Relaxed structures: Al0.875Ga0.125P0.6875Sb0.3125/AlAs on Al0.875Ga0.125P0.6875Sb0.3125(110)

Each layer is strained to the substrate's lattice, and an alloy is one quasirandom cell.

Bulk Al0.875Ga0.125P0.6875Sb0.3125, strained in its (110) plane (14 Al, 2 Ga, 11 P and 5 Sb atoms), relaxed in r2SCAN+rVV10:
32
Lattice="8.0299 0 0 0 11.356 0 0 0 8.0231" pbc="T T T"
P 1.989 4.389 1.03
Al 4.007 5.728 1.028
Al 0.012 5.751 1.009
P 1.956 9.785 1.023
Sb 6.046 9.844 1.01
Al 3.82 11.186 0.997
P 6.047 4.394 1.062
Al 0.172 11.336 1.144
Ga 6.156 2.831 2.887
P 0.068 1.43 3.017
Sb 3.974 1.425 3.014
Al 1.884 3.003 3.023
P 0.043 7.102 3.004
P 3.972 7.104 3.007
Al 2.006 8.465 3.003
Al 6.023 8.334 3.125
Al 0.012 11.232 4.876
Sb 6.038 4.349 5.005
P 1.976 4.389 4.982
Al 0.143 5.84 5.008
Ga 3.873 5.789 4.985
P 1.986 9.817 4.99
P 6.061 9.806 4.982
Al 4.026 11.089 5
Al 6.043 8.361 6.882
Sb 0.051 1.42 7.008
Sb 3.954 1.422 6.999
Al 1.997 3.14 7
P 0.042 7.095 7.022
P 3.976 7.096 7.012
Al 1.986 8.488 7.022
Al 6.02 2.968 7.212

A superlattice of the two layers (60 Al, 32 As, 4 Ga, 22 P and 10 Sb atoms), relaxed in r2SCAN:
128
Lattice="8.0299 0 0 0 11.356 0 0 0 32.0508" pbc="T T T"
Al 3.847 11.296 0.835
Al 0.152 0.075 1.033
P 6.048 4.285 1.013
P 1.966 9.889 0.994
Sb 6.046 9.916 1.013
P 1.985 4.292 1.064
Al 4.013 5.617 1.105
Al 0.004 5.654 1.061
Ga 6.155 2.793 2.871
P 0.07 1.413 2.993
Sb 3.966 1.4 2.966
P 0.048 7.106 2.981
P 3.97 7.102 2.995
Al 2.01 8.496 2.955
Al 1.881 2.977 3.066
Al 6.022 8.345 3.096
Al 0.01 11.21 4.842
P 1.977 4.403 4.988
Sb 6.041 4.356 4.964
Ga 3.877 5.804 4.983
Al 0.141 5.857 4.997
P 1.985 9.802 4.967
P 6.06 9.79 4.975
Al 4.025 11.07 4.958
Al 6.043 8.367 6.889
Sb 0.051 1.415 6.967
Sb 3.956 1.416 6.961
Al 1.997 3.135 6.987
P 0.04 7.101 7.015
P 3.978 7.103 7.009
Al 1.987 8.487 7.004
Al 6.021 2.967 7.168
P 1.99 4.39 9.032
P 6.047 4.388 9.046
Al 0.011 5.746 9.013
Al 4.008 5.725 9.029
P 1.96 9.796 9.018
Sb 6.044 9.854 9.043
Al 3.821 11.204 9.01
Al 0.173 11.343 9.135
Ga 6.158 2.836 10.876
P 0.072 1.441 11.007
Sb 3.971 1.436 11.044
Al 1.882 3.019 11.026
P 0.043 7.099 11.007
P 3.974 7.102 11.001
Al 2.007 8.463 10.987
Al 6.024 8.331 11.153
Al 0.007 11.227 12.853
P 1.975 4.402 12.987
Sb 6.047 4.356 12.994
Ga 3.889 5.8 12.983
Al 0.135 5.866 13.03
P 1.981 9.819 12.957
P 6.062 9.81 13.012
Al 4.025 11.076 13.021
Al 2.003 3.053 14.938
Sb 0.035 1.36 15.003
P 0.022 7.163 15.032
P 3.995 7.159 14.978
Al 2 8.511 14.99
Al 6.034 8.476 14.993
Sb 3.968 1.353 15.066
Al 6.016 2.913 15.149
As 2.012 4.351 17.014
Al 0.01 5.771 16.99
Al 4.006 5.786 16.965
As 6.018 4.37 17.095
As 2.011 9.839 17.079
As 6.017 9.853 17.053
Al 0.011 11.244 17.16
Al 4.001 11.252 17.208
Al 2.008 2.859 19.008
As 4.017 1.438 19.1
As 8.028 1.433 19.065
Al 6.022 2.867 19.058
As 4.017 7.087 19.058
As 8.027 7.086 19.068
Al 2.006 8.478 19.098
Al 6.022 8.492 19.079
As 2.006 4.244 21.043
Al 0.001 0.018 21.078
Al 4.013 0.014 21.092
As 6.023 4.248 21.084
Al 0 5.659 21.059
Al 4.014 5.659 21.053
As 2.006 9.949 21.069
As 6.023 9.952 21.054
Al 6.023 8.513 23.045
As 0.001 1.425 23.086
As 4.013 1.427 23.086
Al 2.007 2.841 23.064
Al 6.022 2.837 23.089
As 0.001 7.095 23.054
As 4.013 7.094 23.054
Al 2.006 8.516 23.066
As 6.023 9.934 25.042
As 2.006 4.264 25.07
As 6.023 4.267 25.084
Al 0.001 5.684 25.066
Al 4.013 5.684 25.072
As 2.006 9.929 25.077
Al 0.001 11.349 25.077
Al 4.013 11.344 25.062
As 4.017 1.416 27.046
Al 6.023 8.528 27.045
As 8.027 1.412 27.082
Al 2.007 2.825 27.067
Al 6.021 2.835 27.081
As 4.017 7.106 27.08
As 8.027 7.106 27.069
Al 2.006 8.52 27.089
As 6.02 9.942 29.046
Al 0.005 0.01 29.1
Al 4.01 0.018 29.05
As 2.01 4.256 29.06
As 6.018 4.257 29.083
Al 0.008 5.656 29.051
Al 4.005 5.672 29.077
As 2.01 9.937 29.106
As 3.992 1.487 31.012
Al 6.031 8.399 30.955
As 0.023 1.48 31.086
Al 2.003 2.926 31.124
Al 6.027 2.889 31.128
As 0.023 7.033 31.066
As 3.989 7.04 31.116
Al 1.992 8.503 31.108
